Relaxed structures from a DFT study of GaMe3 adsorbed on fluorinated anatase TiO2(101), with 5.2 terminal F and 5.2 bridging F per nm²

They can include metastable forms and reference structures, such as a clean host or a free molecule. Learned potentials proposed many of the starting structures, and made any amorphous part.

A slab (C3F24GaH9O84Ti48), relaxed in r2SCAN+rVV10 with the first 42 atoms held:
169
Lattice="11.3252 0 0 0 10.2475 0 0 0 36" pbc="T T F"
F 3.767 3.546 5.002
F 7.538 3.544 5.002
F 11.314 3.545 5
F 1.879 8.669 5.002
F 5.65 8.667 5.001
F 9.429 8.669 5.001
F 3.764 1.224 6.089
F 7.542 1.224 6.09
F 11.317 1.224 6.089
F 1.877 6.347 6.089
F 5.652 6.347 6.089
F 9.429 6.348 6.089
Ti 3.766 3.128 6.697
Ti 7.542 3.128 6.697
Ti 11.317 3.127 6.695
Ti 1.878 8.25 6.697
Ti 5.652 8.25 6.696
Ti 9.428 8.251 6.696
O 1.878 3.411 6.979
O 5.653 3.412 6.982
O 9.428 3.411 6.98
O 3.765 8.535 6.982
O 7.541 8.535 6.98
O 11.316 8.536 6.98
O 3.765 4.921 7.495
O 7.541 4.921 7.494
O 11.316 4.92 7.494
O 1.878 10.044 7.495
O 5.653 10.044 7.493
O 9.428 10.045 7.494
Ti 3.766 0.142 7.724
Ti 7.541 0.141 7.724
Ti 11.317 0.142 7.724
Ti 1.879 5.265 7.725
Ti 5.654 5.265 7.725
Ti 9.43 5.266 7.725
O 3.767 1.957 8.402
O 7.542 1.957 8.403
O 11.316 1.958 8.403
O 1.879 7.081 8.402
O 5.655 7.081 8.403
O 9.43 7.081 8.403
O 1.878 4.925 9.569
O 5.654 4.924 9.569
O 9.429 4.924 9.569
O 3.767 10.049 9.569
O 7.541 10.048 9.569
O 11.316 10.049 9.568
Ti 3.766 1.677 10.265
Ti 7.542 1.677 10.265
Ti 11.316 1.677 10.265
Ti 1.879 6.8 10.265
Ti 5.654 6.802 10.266
Ti 9.43 6.8 10.266
O 1.879 2.022 10.466
O 5.654 2.021 10.466
O 9.429 2.021 10.467
O 3.767 7.145 10.466
O 7.542 7.144 10.467
O 11.317 7.144 10.467
O 3.767 3.508 11.03
O 7.542 3.508 11.03
O 11.317 3.508 11.031
O 1.879 8.632 11.028
O 5.654 8.632 11.029
O 9.429 8.632 11.029
Ti 1.879 3.856 11.22
Ti 5.654 3.856 11.215
Ti 9.429 3.856 11.22
Ti 3.766 8.98 11.219
Ti 7.542 8.98 11.219
Ti 11.317 8.98 11.22
O 3.766 0.59 11.907
O 7.543 0.589 11.908
O 11.317 0.59 11.908
O 1.88 5.713 11.908
O 5.654 5.713 11.908
O 9.429 5.713 11.908
O 1.88 3.556 13.099
O 5.654 3.554 13.097
O 9.429 3.556 13.099
O 3.767 8.679 13.098
O 7.542 8.679 13.098
O 11.317 8.68 13.097
Ti 3.765 0.287 13.774
Ti 7.544 0.287 13.774
Ti 11.317 0.287 13.774
Ti 1.879 5.411 13.775
Ti 5.654 5.415 13.775
Ti 9.43 5.411 13.775
O 1.879 0.638 13.975
O 5.654 0.639 13.972
O 9.43 0.638 13.975
O 3.767 5.761 13.977
O 7.542 5.761 13.977
O 11.317 5.761 13.976
O 3.767 2.121 14.546
O 7.542 2.121 14.546
O 11.317 2.122 14.545
O 1.879 7.246 14.543
O 5.654 7.245 14.545
O 9.429 7.246 14.543
Ti 1.879 2.462 14.746
Ti 5.655 2.464 14.729
Ti 9.43 2.462 14.746
Ti 3.766 7.586 14.745
Ti 7.543 7.586 14.745
Ti 11.317 7.585 14.747
O 1.878 4.35 15.434
O 5.655 4.345 15.43
O 9.431 4.35 15.435
O 3.768 9.473 15.431
O 7.542 9.473 15.432
O 11.317 9.471 15.431
O 1.878 2.194 16.614
O 5.655 2.187 16.613
O 9.431 2.194 16.614
O 3.764 7.318 16.614
O 7.545 7.318 16.614
O 11.317 7.315 16.613
Ti 1.878 4.032 17.263
Ti 9.431 4.031 17.263
Ti 5.655 4.052 17.262
Ti 3.761 9.156 17.261
Ti 7.549 9.155 17.261
Ti 11.317 9.155 17.26
O 3.765 4.37 17.515
O 7.544 4.369 17.516
O 11.317 4.368 17.52
O 1.88 9.491 17.508
O 5.655 9.504 17.503
O 9.429 9.49 17.508
O 3.764 0.757 18.037
O 7.545 0.757 18.038
O 11.317 0.756 18.028
O 1.879 5.882 18.04
O 5.655 5.882 18.023
O 9.43 5.882 18.04
Ti 1.876 1.038 18.325
Ti 9.432 1.038 18.326
Ti 5.654 1.056 18.257
Ti 3.762 6.163 18.324
Ti 7.547 6.163 18.325
Ti 11.317 6.162 18.332
F 1.881 2.935 18.915
F 9.429 2.935 18.916
F 5.653 2.954 18.898
F 3.775 8.068 18.913
F 7.534 8.067 18.913
F 11.317 8.066 18.912
F 1.863 0.593 20.018
F 9.447 0.591 20.018
F 5.655 0.667 20.015
F 3.781 5.745 20.022
F 7.529 5.744 20.022
F 11.317 5.741 20.027
H 7.251 3.254 20.998
H 4.111 3.316 21.054
H 3.168 1.93 21.688
H 8.182 1.921 21.745
C 4.005 2.604 21.872
C 7.333 2.596 21.863
Ga 5.669 1.552 22.121
H 7.491 3.217 22.747
H 4.753 9.481 22.694
H 6.524 9.457 22.681
H 3.816 3.163 22.792
C 5.648 10.041 22.968
H 5.658 10.139 24.057

A slab (C3F24GaH9O84Ti48), relaxed in r2SCAN+rVV10 with the first 42 atoms held:
169
Lattice="11.3252 0 0 0 10.2475 0 0 0 36" pbc="T T F"
F 3.767 3.546 5.002
F 7.538 3.544 5.002
F 11.314 3.545 5
F 1.879 8.669 5.002
F 5.65 8.667 5.001
F 9.429 8.669 5.001
F 3.764 1.224 6.089
F 7.542 1.224 6.09
F 11.317 1.224 6.089
F 1.877 6.347 6.089
F 5.652 6.347 6.089
F 9.429 6.348 6.089
Ti 3.766 3.128 6.697
Ti 7.542 3.128 6.697
Ti 11.317 3.127 6.695
Ti 1.878 8.25 6.697
Ti 5.652 8.25 6.696
Ti 9.428 8.251 6.696
O 1.878 3.411 6.979
O 5.653 3.412 6.982
O 9.428 3.411 6.98
O 3.765 8.535 6.982
O 7.541 8.535 6.98
O 11.316 8.536 6.98
O 3.765 4.921 7.495
O 7.541 4.921 7.494
O 11.316 4.92 7.494
O 1.878 10.044 7.495
O 5.653 10.044 7.493
O 9.428 10.045 7.494
Ti 3.766 0.142 7.724
Ti 7.541 0.141 7.724
Ti 11.317 0.142 7.724
Ti 1.879 5.265 7.725
Ti 5.654 5.265 7.725
Ti 9.43 5.266 7.725
O 3.767 1.957 8.402
O 7.542 1.957 8.403
O 11.316 1.958 8.403
O 1.879 7.081 8.402
O 5.655 7.081 8.403
O 9.43 7.081 8.403
O 1.878 4.924 9.569
O 5.653 4.924 9.569
O 9.429 4.924 9.569
O 3.766 10.049 9.569
O 7.54 10.048 9.569
O 11.316 10.049 9.568
Ti 3.765 1.676 10.265
Ti 7.542 1.676 10.265
Ti 11.316 1.676 10.265
Ti 1.878 6.8 10.265
Ti 5.654 6.802 10.266
Ti 9.429 6.8 10.266
O 1.878 2.021 10.466
O 5.654 2.021 10.466
O 9.429 2.021 10.467
O 3.766 7.144 10.466
O 7.541 7.144 10.467
O 11.316 7.144 10.467
O 3.766 3.508 11.03
O 7.541 3.508 11.03
O 11.316 3.508 11.031
O 1.879 8.632 11.028
O 5.654 8.632 11.029
O 9.429 8.632 11.029
Ti 1.878 3.856 11.22
Ti 5.654 3.856 11.215
Ti 9.429 3.856 11.22
Ti 3.765 8.98 11.219
Ti 7.542 8.98 11.219
Ti 11.316 8.98 11.22
O 3.765 0.589 11.907
O 7.542 0.589 11.908
O 11.316 0.589 11.908
O 1.879 5.713 11.908
O 5.654 5.712 11.908
O 9.428 5.713 11.908
O 1.879 3.556 13.099
O 5.653 3.553 13.097
O 9.428 3.556 13.099
O 3.766 8.679 13.097
O 7.541 8.679 13.098
O 11.316 8.679 13.097
Ti 3.764 0.286 13.774
Ti 7.542 0.286 13.774
Ti 11.316 0.286 13.774
Ti 1.878 5.41 13.775
Ti 5.653 5.414 13.775
Ti 9.429 5.41 13.775
O 1.878 0.637 13.975
O 5.653 0.639 13.972
O 9.428 0.637 13.975
O 3.766 5.76 13.977
O 7.541 5.76 13.977
O 11.316 5.76 13.976
O 3.766 2.121 14.546
O 7.54 2.121 14.546
O 11.316 2.121 14.545
O 1.878 7.246 14.543
O 5.653 7.245 14.545
O 9.428 7.246 14.543
Ti 1.877 2.462 14.746
Ti 5.653 2.464 14.729
Ti 9.429 2.462 14.746
Ti 3.765 7.586 14.745
Ti 7.542 7.586 14.745
Ti 11.316 7.584 14.747
O 1.877 4.349 15.435
O 5.653 4.345 15.43
O 9.43 4.349 15.435
O 3.766 9.472 15.431
O 7.54 9.472 15.432
O 11.316 9.47 15.431
O 1.876 2.193 16.614
O 5.653 2.186 16.613
O 9.429 2.193 16.614
O 3.763 7.317 16.614
O 7.544 7.317 16.614
O 11.316 7.314 16.613
Ti 1.876 4.031 17.263
Ti 9.43 4.031 17.263
Ti 5.653 4.051 17.262
Ti 3.759 9.155 17.261
Ti 7.547 9.154 17.261
Ti 11.316 9.155 17.26
O 3.764 4.368 17.516
O 7.543 4.369 17.514
O 11.316 4.367 17.52
O 1.878 9.489 17.508
O 5.653 9.503 17.503
O 9.428 9.49 17.509
O 3.762 0.757 18.035
O 7.543 0.756 18.039
O 11.316 0.755 18.028
O 1.878 5.881 18.04
O 5.653 5.881 18.023
O 9.428 5.881 18.04
Ti 1.875 1.037 18.325
Ti 9.431 1.037 18.326
Ti 5.653 1.055 18.256
Ti 3.761 6.163 18.324
Ti 7.546 6.162 18.325
Ti 11.316 6.161 18.332
F 1.879 2.934 18.915
F 9.427 2.934 18.916
F 5.655 2.953 18.899
F 3.774 8.067 18.912
F 7.532 8.066 18.913
F 11.316 8.065 18.912
F 1.862 0.591 20.017
F 9.447 0.592 20.018
F 5.646 0.665 20.015
F 3.779 5.745 20.022
F 7.527 5.741 20.022
F 11.316 5.741 20.027
H 4.085 3.292 21.016
H 7.226 3.259 21.048
H 3.125 1.946 21.708
H 8.14 1.887 21.74
C 3.975 2.611 21.859
C 7.303 2.569 21.888
Ga 5.628 1.54 22.123
H 4.677 9.474 22.648
H 6.448 9.437 22.706
H 3.811 3.206 22.761
H 7.48 3.155 22.793
C 5.565 10.026 22.961
H 5.53 10.12 24.049

A slab (C3F24GaH9O84Ti48), relaxed in r2SCAN+rVV10 with the first 42 atoms held:
169
Lattice="11.3252 0 0 0 10.2475 0 0 0 36" pbc="T T F"
F 3.767 3.546 5.002
F 7.538 3.544 5.002
F 11.314 3.545 5
F 1.879 8.669 5.002
F 5.65 8.667 5.001
F 9.429 8.669 5.001
F 3.764 1.224 6.089
F 7.542 1.224 6.09
F 11.317 1.224 6.089
F 1.877 6.347 6.089
F 5.652 6.347 6.089
F 9.429 6.348 6.089
Ti 3.766 3.128 6.697
Ti 7.542 3.128 6.697
Ti 11.317 3.127 6.695
Ti 1.878 8.25 6.697
Ti 5.652 8.25 6.696
Ti 9.428 8.251 6.696
O 1.878 3.411 6.979
O 5.653 3.412 6.982
O 9.428 3.411 6.98
O 3.765 8.535 6.982
O 7.541 8.535 6.98
O 11.316 8.536 6.98
O 3.765 4.921 7.495
O 7.541 4.921 7.494
O 11.316 4.92 7.494
O 1.878 10.044 7.495
O 5.653 10.044 7.493
O 9.428 10.045 7.494
Ti 3.766 0.142 7.724
Ti 7.541 0.141 7.724
Ti 11.317 0.142 7.724
Ti 1.879 5.265 7.725
Ti 5.654 5.265 7.725
Ti 9.43 5.266 7.725
O 3.767 1.957 8.402
O 7.542 1.957 8.403
O 11.316 1.958 8.403
O 1.879 7.081 8.402
O 5.655 7.081 8.403
O 9.43 7.081 8.403
O 1.878 4.924 9.569
O 5.654 4.924 9.569
O 9.429 4.924 9.569
O 3.767 10.049 9.569
O 7.541 10.048 9.569
O 11.316 10.049 9.568
Ti 3.766 1.677 10.265
Ti 7.542 1.676 10.265
Ti 11.317 1.677 10.265
Ti 1.879 6.8 10.265
Ti 5.654 6.802 10.266
Ti 9.43 6.8 10.266
O 1.879 2.021 10.466
O 5.654 2.021 10.466
O 9.429 2.021 10.467
O 3.767 7.144 10.467
O 7.542 7.144 10.467
O 11.317 7.144 10.467
O 3.767 3.508 11.03
O 7.542 3.508 11.03
O 11.317 3.508 11.031
O 1.879 8.632 11.028
O 5.654 8.632 11.029
O 9.429 8.632 11.029
Ti 1.879 3.856 11.22
Ti 5.654 3.856 11.215
Ti 9.43 3.856 11.22
Ti 3.766 8.98 11.219
Ti 7.542 8.98 11.219
Ti 11.317 8.98 11.22
O 3.766 0.589 11.908
O 7.543 0.589 11.908
O 11.317 0.589 11.908
O 1.88 5.713 11.908
O 5.654 5.712 11.909
O 9.429 5.713 11.908
O 1.88 3.556 13.099
O 5.654 3.554 13.097
O 9.429 3.556 13.099
O 3.767 8.679 13.098
O 7.542 8.679 13.098
O 11.317 8.679 13.097
Ti 3.765 0.287 13.774
Ti 7.544 0.286 13.774
Ti 11.317 0.287 13.774
Ti 1.879 5.411 13.775
Ti 5.655 5.414 13.775
Ti 9.43 5.411 13.775
O 1.88 0.638 13.975
O 5.655 0.639 13.972
O 9.43 0.638 13.975
O 3.767 5.761 13.977
O 7.542 5.761 13.977
O 11.317 5.76 13.976
O 3.768 2.121 14.546
O 7.542 2.121 14.546
O 11.317 2.121 14.545
O 1.88 7.246 14.543
O 5.655 7.245 14.545
O 9.43 7.246 14.543
Ti 1.879 2.462 14.747
Ti 5.655 2.464 14.729
Ti 9.431 2.462 14.746
Ti 3.766 7.586 14.745
Ti 7.543 7.586 14.745
Ti 11.317 7.585 14.747
O 1.878 4.349 15.435
O 5.655 4.345 15.43
O 9.431 4.35 15.435
O 3.768 9.473 15.432
O 7.542 9.473 15.431
O 11.318 9.471 15.431
O 1.879 2.193 16.614
O 5.655 2.187 16.614
O 9.432 2.193 16.614
O 3.764 7.317 16.614
O 7.545 7.317 16.614
O 11.318 7.314 16.613
Ti 1.878 4.031 17.263
Ti 9.432 4.031 17.263
Ti 5.655 4.052 17.262
Ti 3.761 9.155 17.261
Ti 7.549 9.156 17.261
Ti 11.318 9.155 17.26
O 3.765 4.369 17.515
O 7.545 4.369 17.516
O 11.318 4.367 17.52
O 1.881 9.491 17.509
O 5.655 9.504 17.503
O 9.43 9.49 17.508
O 3.765 0.757 18.04
O 7.546 0.757 18.035
O 11.318 0.755 18.027
O 1.88 5.881 18.04
O 5.655 5.882 18.023
O 9.43 5.881 18.04
Ti 1.877 1.038 18.327
Ti 9.433 1.038 18.325
Ti 5.655 1.056 18.257
Ti 3.762 6.162 18.325
Ti 7.548 6.163 18.324
Ti 11.318 6.161 18.332
F 1.882 2.935 18.916
F 9.43 2.934 18.915
F 5.654 2.954 18.899
F 3.776 8.067 18.913
F 7.535 8.068 18.912
F 11.318 8.065 18.912
F 1.861 0.592 20.018
F 9.447 0.591 20.017
F 5.663 0.667 20.016
F 3.781 5.743 20.022
F 7.529 5.746 20.022
F 11.317 5.741 20.027
H 4.087 3.28 21.045
H 7.231 3.3 21.006
H 3.173 1.901 21.721
H 8.188 1.952 21.7
C 4.009 2.583 21.879
C 7.341 2.622 21.851
Ga 5.682 1.558 22.12
H 6.65 9.499 22.649
H 4.88 9.458 22.739
H 3.822 3.163 22.786
H 7.508 3.217 22.751
C 5.766 10.051 22.973
H 5.82 10.156 24.059

A slab (C3F24GaH9O84Ti48), relaxed in r2SCAN+rVV10 with the first 42 atoms held:
169
Lattice="11.3252 0 0 0 10.2475 0 0 0 36" pbc="T T F"
F 3.767 3.546 5.002
F 7.538 3.544 5.002
F 11.314 3.545 5
F 1.879 8.669 5.002
F 5.65 8.667 5.001
F 9.429 8.669 5.001
F 3.764 1.224 6.089
F 7.542 1.224 6.09
F 11.317 1.224 6.089
F 1.877 6.347 6.089
F 5.652 6.347 6.089
F 9.429 6.348 6.089
Ti 3.766 3.128 6.697
Ti 7.542 3.128 6.697
Ti 11.317 3.127 6.695
Ti 1.878 8.25 6.697
Ti 5.652 8.25 6.696
Ti 9.428 8.251 6.696
O 1.878 3.411 6.979
O 5.653 3.412 6.982
O 9.428 3.411 6.98
O 3.765 8.535 6.982
O 7.541 8.535 6.98
O 11.316 8.536 6.98
O 3.765 4.921 7.495
O 7.541 4.921 7.494
O 11.316 4.92 7.494
O 1.878 10.044 7.495
O 5.653 10.044 7.493
O 9.428 10.045 7.494
Ti 3.766 0.142 7.724
Ti 7.541 0.141 7.724
Ti 11.317 0.142 7.724
Ti 1.879 5.265 7.725
Ti 5.654 5.265 7.725
Ti 9.43 5.266 7.725
O 3.767 1.957 8.402
O 7.542 1.957 8.403
O 11.316 1.958 8.403
O 1.879 7.081 8.402
O 5.655 7.081 8.403
O 9.43 7.081 8.403
O 1.878 4.924 9.569
O 5.654 4.924 9.569
O 9.429 4.924 9.569
O 3.767 10.049 9.568
O 7.541 10.048 9.569
O 11.316 10.049 9.568
Ti 3.766 1.676 10.265
Ti 7.542 1.676 10.265
Ti 11.316 1.676 10.265
Ti 1.878 6.8 10.265
Ti 5.654 6.802 10.266
Ti 9.43 6.8 10.265
O 1.879 2.021 10.466
O 5.654 2.021 10.466
O 9.429 2.021 10.467
O 3.767 7.144 10.466
O 7.542 7.144 10.467
O 11.317 7.144 10.467
O 3.767 3.508 11.03
O 7.542 3.508 11.03
O 11.317 3.508 11.03
O 1.879 8.632 11.029
O 5.654 8.632 11.028
O 9.429 8.632 11.029
Ti 1.879 3.855 11.22
Ti 5.654 3.857 11.214
Ti 9.429 3.856 11.22
Ti 3.766 8.98 11.219
Ti 7.542 8.98 11.22
Ti 11.317 8.98 11.221
O 3.766 0.589 11.908
O 7.543 0.589 11.908
O 11.317 0.589 11.908
O 1.879 5.713 11.908
O 5.654 5.712 11.908
O 9.429 5.713 11.908
O 1.88 3.555 13.098
O 5.654 3.554 13.097
O 9.43 3.555 13.099
O 3.768 8.678 13.097
O 7.542 8.678 13.098
O 11.317 8.679 13.098
Ti 3.765 0.286 13.774
Ti 7.544 0.285 13.775
Ti 11.317 0.286 13.775
Ti 1.878 5.41 13.774
Ti 5.655 5.415 13.776
Ti 9.43 5.41 13.775
O 1.879 0.638 13.974
O 5.654 0.637 13.973
O 9.43 0.637 13.975
O 3.767 5.76 13.975
O 7.542 5.761 13.976
O 11.317 5.76 13.976
O 3.768 2.12 14.547
O 7.542 2.121 14.544
O 11.317 2.121 14.545
O 1.879 7.245 14.542
O 5.654 7.245 14.546
O 9.43 7.245 14.543
Ti 1.878 2.462 14.746
Ti 5.655 2.465 14.725
Ti 9.43 2.462 14.745
Ti 3.765 7.584 14.744
Ti 7.544 7.585 14.747
Ti 11.317 7.585 14.748
O 1.879 4.349 15.433
O 5.655 4.346 15.431
O 9.428 4.349 15.434
O 3.761 9.47 15.43
O 7.547 9.471 15.431
O 11.318 9.471 15.433
O 1.876 2.194 16.614
O 5.66 2.187 16.61
O 9.431 2.192 16.615
O 3.763 7.314 16.613
O 7.547 7.315 16.615
O 11.317 7.313 16.615
Ti 1.878 4.033 17.261
Ti 5.656 4.049 17.264
Ti 9.431 4.033 17.263
Ti 3.761 9.153 17.259
Ti 7.549 9.153 17.261
Ti 11.319 9.152 17.262
O 3.765 4.371 17.511
O 7.543 4.367 17.519
O 11.317 4.369 17.516
O 1.879 9.486 17.516
O 5.654 9.501 17.489
O 9.431 9.489 17.513
O 3.764 0.757 18.021
O 7.544 0.754 18.036
O 11.319 0.753 18.036
O 1.88 5.882 18.041
O 5.655 5.88 18.026
O 9.429 5.88 18.043
Ti 5.652 1.054 18.244
Ti 1.878 1.038 18.325
Ti 9.433 1.038 18.321
Ti 3.763 6.161 18.325
Ti 7.546 6.161 18.332
Ti 11.317 6.16 18.333
F 1.883 2.94 18.913
F 5.644 2.942 18.9
F 9.433 2.939 18.913
F 3.782 8.066 18.913
F 7.529 8.067 18.914
F 11.315 8.062 18.916
F 1.893 0.617 20.022
F 5.641 0.622 19.994
F 9.434 0.616 20.021
F 3.779 5.739 20.022
F 7.529 5.743 20.028
F 11.319 5.734 20.027
H 7.863 2.525 21.176
H 6.368 3.382 21.602
H 7.992 9.407 21.655
C 7.061 2.601 21.915
H 6.428 8.583 21.875
Ga 6.164 0.875 22.148
C 7.075 9.38 22.245
H 3.748 1.737 22.291
H 3.774 10.2 22.411
C 4.256 0.877 22.728
H 7.517 2.917 22.857
H 7.334 9.153 23.282
H 4.224 0.949 23.816

The free adsorbate (C3GaH9), relaxed in r2SCAN+rVV10:
13
C3GaH9
Ga -0.002 -0.005 -0.008
C 1.705 0.899 -0.34
H 1.735 1.86 0.18
H 1.806 1.121 -1.406
H 2.569 0.311 -0.03
C -0.02 -1.835 0.696
H 0.55 -2.497 0.039
H -1.024 -2.241 0.809
H 0.476 -1.864 1.67
C -1.688 0.93 -0.364
H -2.178 1.167 0.585
H -1.55 1.862 -0.912
H -2.378 0.293 -0.921
